Relaxed point defects in LiCs2Ge3Sb (P213)

Each is one defect in a periodic cell, named by the atoms that it adds and removes. Nearby atoms may have rearranged, and its site needn't be the most stable one. Unless it was free, the lattice is the bulk crystal's, which may come from another functional.

Sb in place of one Ge atom (Cs32Ge47Li16Sb17, charge +1), relaxed in r2SCAN:
112
Lattice="9.817 -9.817 -9.817 9.817 9.817 -9.817 9.817 -9.817 9.817" pbc="T T T"
Cs 22.065 -2.46 -17.154
Ge 15.733 0.968 -13.926
Sb 13.816 -0.928 -13.789
Ge 20.619 -4.084 -13.74
Li 17.264 2.358 -12.355
Cs 22.154 -7.293 -12.284
Cs 17.161 -2.473 -12.295
Cs 12.301 2.436 -12.253
Li 12.2 -2.55 -12.182
Li 22.018 -2.532 -12.192
Ge 20.447 -1.005 -10.786
Ge 18.675 0.808 -10.817
Sb 15.671 -5.863 -10.713
Sb 15.649 3.966 -10.741
Ge 13.746 -3.962 -10.637
Ge 23.565 -3.933 -10.64
Ge 13.725 5.864 -10.638
Cs 24.62 -9.816 -9.799
Cs 9.836 -4.907 -9.834
Cs 19.64 -4.824 -9.832
Cs 14.745 -0.015 -9.814
Cs 9.84 4.911 -9.83
Ge 18.632 -0.972 -9.012
Ge 18.528 -10.695 -8.917
Sb 10.733 -8.893 -8.891
Sb 10.756 0.919 -8.901
Sb 20.477 -8.809 -8.813
Ge 13.756 -5.725 -8.815
Ge 23.571 -5.725 -8.85
Ge 15.539 -3.916 -8.845
Ge 13.766 4.104 -8.813
Cs 7.394 -7.345 -7.368
Li 17.092 -2.369 -7.445
Cs 22.13 -12.295 -7.26
Li 12.354 -7.278 -7.273
Cs 17.111 -7.254 -7.283
Cs 12.269 -2.443 -7.343
Li 12.361 2.544 -7.288
Li 22.258 -7.23 -7.229
Ge 15.719 -10.589 -5.931
Ge 25.528 -10.644 -5.898
Ge 13.912 -8.811 -5.866
Ge 23.741 -8.846 -5.886
Ge 15.691 -0.808 -5.9
Ge 13.933 1.021 -5.89
Sb 8.902 -3.98 -5.836
Sb 18.727 -3.971 -5.833
Sb 8.901 5.828 -5.837
Ge 10.823 -5.875 -5.704
Ge 20.595 -5.919 -5.747
Ge 10.834 3.946 -5.727
Cs 9.799 0.021 -4.982
Cs 9.822 -9.818 -4.899
Cs 14.715 -4.908 -4.913
Cs 24.536 -4.935 -4.931
Cs 4.925 4.875 -4.901
Cs 19.634 -9.826 -4.83
Ge 15.728 -8.846 -4.09
Ge 5.921 0.944 -4.1
Ge 15.745 0.987 -4.109
Sb 13.833 -10.766 -4.006
Ge 8.992 -5.921 -3.95
Sb 13.795 -0.871 -3.974
Ge 20.624 -13.928 -3.905
Ge 18.82 -5.902 -3.939
Ge 10.747 -4.108 -3.881
Ge 20.638 -4.136 -3.936
Ge 9.037 3.914 -3.942
Li 7.411 2.429 -2.621
Cs 17.174 -12.306 -2.463
Li 17.272 -7.45 -2.532
Li 12.375 -2.702 -2.527
Cs 7.263 -2.515 -2.504
Cs 17.166 -2.471 -2.474
Cs 12.297 -7.403 -2.44
Li 22.006 -2.554 -2.38
Cs 2.47 2.442 -2.445
Ge 20.448 -10.834 -0.963
Ge 18.673 -9.019 -0.999
Sb 10.661 -1.024 -0.977
Ge 20.455 -1.007 -0.965
Ge 18.671 0.797 -1.009
Sb 15.673 -15.648 -0.924
Sb 15.653 -5.832 -0.922
Ge 8.742 0.894 -0.911
Ge 13.731 -3.943 -0.771
Cs 14.744 -9.832 0.007
Cs 9.824 -4.998 0.001
Cs 4.82 -0.021 0.004
Ge 18.645 -10.789 0.818
Ge 18.639 -0.981 0.803
Sb 10.746 -8.905 0.93
Ge 5.725 -3.905 0.942
Ge 15.533 -13.736 0.978
Ge 13.77 -5.734 1.012
Ge 15.552 -3.924 0.987
Li 17.096 -12.192 2.365
Cs 7.386 -7.354 2.444
Cs 17.201 -7.347 2.43
Li 7.232 -2.452 2.434
Li 17.109 -2.375 2.372
Cs 12.276 -12.255 2.479
Li 12.363 -7.291 2.541
Ge 15.691 -10.639 3.902
Ge 13.929 -8.814 3.941
Sb 8.93 -3.981 3.978
Ge 10.834 -5.891 4.101
Cs 9.818 -9.808 4.911
Cs 4.935 -4.912 4.876
Sb 13.796 -10.742 5.828
Ge 9.017 -5.907 5.869
Li 7.465 -7.444 7.277

Ge in place of one Sb atom (Cs32Ge49Li16Sb15, charge -1), relaxed in r2SCAN:
112
Lattice="9.817 -9.817 -9.817 9.817 9.817 -9.817 9.817 -9.817 9.817" pbc="T T T"
Ge 18.728 -0.879 -18.727
Ge 15.734 0.956 -13.932
Ge 20.591 -4.106 -13.73
Cs 17.163 -2.472 -12.3
Cs 12.233 -7.435 -12.158
Li 12.186 -2.56 -12.181
Li 21.998 -2.544 -12.196
Cs 12.28 2.445 -12.249
Sb 25.456 -5.836 -10.76
Ge 20.443 -1.006 -10.788
Ge 18.663 0.802 -10.826
Sb 15.638 -5.839 -10.743
Sb 15.642 3.98 -10.746
Ge 13.715 5.883 -10.651
Ge 10.72 8.909 -10.694
Ge 13.703 -3.964 -10.603
Ge 23.526 -3.946 -10.627
Cs 14.634 -9.811 -9.804
Cs 9.838 -5.005 -9.817
Cs 19.631 -4.911 -9.828
Cs 14.729 -0.021 -9.821
Ge 18.619 -0.989 -9.025
Ge 10.72 -8.916 -8.915
Sb 20.561 -8.913 -8.896
Sb 10.726 0.923 -8.9
Ge 13.759 -5.748 -8.789
Ge 23.573 -5.729 -8.823
Ge 15.527 -3.926 -8.838
Ge 13.739 4.111 -8.831
Cs 12.208 -12.16 -7.39
Li 17.075 -12.185 -7.445
Cs 7.474 -7.4 -7.42
Li 12.208 -7.426 -7.422
Cs 17.193 -7.361 -7.386
Li 17.089 -2.377 -7.448
Cs 22.079 -12.257 -7.344
Li 22.172 -7.289 -7.284
Cs 12.243 -2.449 -7.349
Cs 22.055 -2.441 -7.336
Li 12.346 2.543 -7.29
Ge 25.512 -10.652 -5.914
Ge 15.673 -10.603 -5.924
Ge 13.891 -8.784 -5.869
Ge 23.742 -8.828 -5.891
Ge 15.702 -0.797 -5.912
Ge 13.893 0.986 -5.89
Sb 8.898 -3.992 -5.836
Sb 18.701 -3.986 -5.817
Sb 8.873 5.824 -5.83
Ge 10.845 -5.875 -5.74
Ge 20.618 -5.891 -5.737
Ge 10.809 3.938 -5.724
Cs 9.817 -9.803 -5
Cs 19.613 -9.823 -4.903
Cs 14.735 -4.903 -4.901
Cs 24.562 -4.949 -4.948
Cs 9.812 -0.005 -4.907
Cs 14.691 4.921 -4.948
Cs 19.625 -0.005 -4.811
Ge 15.715 -8.835 -4.104
Ge 5.904 0.956 -4.102
Ge 15.709 1.001 -4.118
Sb 13.8 -10.737 -3.988
Sb 23.615 -10.743 -3.984
Ge 9.029 -5.923 -3.957
Sb 13.82 -0.931 -3.982
Ge 20.589 -13.935 -3.899
Ge 18.836 -5.91 -3.929
Ge 10.798 -4.106 -3.92
Ge 20.63 -4.113 -3.927
Ge 9.006 3.893 -3.94
Li 7.453 -7.448 -2.555
Cs 17.163 -12.309 -2.46
Li 17.265 -7.448 -2.537
Cs 7.329 -2.468 -2.465
Li 17.302 2.289 -2.492
Li 7.441 2.36 -2.539
Cs 12.277 -7.394 -2.438
Li 12.188 -2.543 -2.372
Cs 17.256 -2.375 -2.371
Cs 12.294 2.418 -2.431
Li 21.922 -2.495 -2.333
Ge 20.443 -10.831 -0.967
Ge 18.656 -9.027 -1.009
Ge 10.612 -1.018 -0.973
Ge 8.842 0.803 -0.996
Sb 15.644 -5.825 -0.928
Ge 13.721 -3.936 -0.797
Cs 14.721 -9.828 0.002
Cs 9.812 -4.904 -0.021
Cs 19.63 -4.807 -0.006
Cs 14.82 -0.014 0.006
Ge 18.633 -10.803 0.806
Ge 8.807 -0.979 0.81
Sb 10.72 -8.908 0.934
Ge 15.528 -13.736 0.96
Ge 13.739 -5.741 0.988
Ge 5.699 -3.9 0.955
Ge 15.517 -3.934 1
Li 17.138 -2.336 2.292
Li 17.091 -12.2 2.365
Cs 17.2 -7.347 2.429
Cs 7.382 -7.357 2.451
Li 12.34 -7.288 2.542
Ge 15.688 -10.628 3.893
Ge 13.906 -8.82 3.947
Sb 8.891 -3.99 3.981
Ge 10.802 -5.899 4.114
Cs 14.686 -4.952 4.924
Sb 13.804 -10.764 5.826
Ge 8.984 -5.918 5.887
Ge 8.938 -8.914 8.911
